Relaxed surfaces of HfV2O7 (Pa-3)

Miller indices refer to the conventional cell with roughly a = 8.9 Å. A slab's termination, or an adsorbate's site, needn't be the most stable one. Unless it was free, the lattice is the bulk crystal's, which may come from another functional.

A (100) slab (4 Hf, 28 O and 8 V atoms), relaxed in r2SCAN with the first 16 atoms held:
40
Lattice="8.8736 0 0 0 8.8736 0 0 0 24.6916" pbc="T T F"
O 6.246 3.617 10.69
O 7.064 8.054 10.69
O 8.311 1.809 10.947
O 4.999 6.246 10.947
V 7.856 3.419 11.145
V 5.454 7.856 11.145
O 3.617 3.875 11.937
O 0.82 8.311 11.937
O 8.054 3.875 12.755
O 5.257 8.311 12.755
V 3.419 3.419 13.547
V 1.018 7.856 13.547
O 3.875 1.809 13.744
O 0.562 6.246 13.744
O 1.809 3.617 14.002
O 2.627 8.054 14.002
O 3.66 0.573 7.605
O 0.776 5.01 7.605
V 3.411 1.042 9.087
V 1.025 5.479 9.087
O 3.958 2.691 9.253
O 0.478 7.128 9.253
O 1.711 0.861 9.474
O 2.726 5.298 9.474
O 0.012 4.425 10.188
Hf 4.326 4.386 10.234
Hf 0.11 8.822 10.234
O 4.425 8.862 10.188
O 4.448 4.425 14.504
Hf 8.763 4.386 14.458
Hf 4.547 8.822 14.458
O 8.862 8.862 14.504
O 6.148 0.861 15.218
O 7.163 5.298 15.218
O 8.395 2.691 15.439
O 4.915 7.128 15.439
V 7.848 1.042 15.605
V 5.462 5.479 15.605
O 8.097 0.573 17.087
O 5.213 5.01 17.087
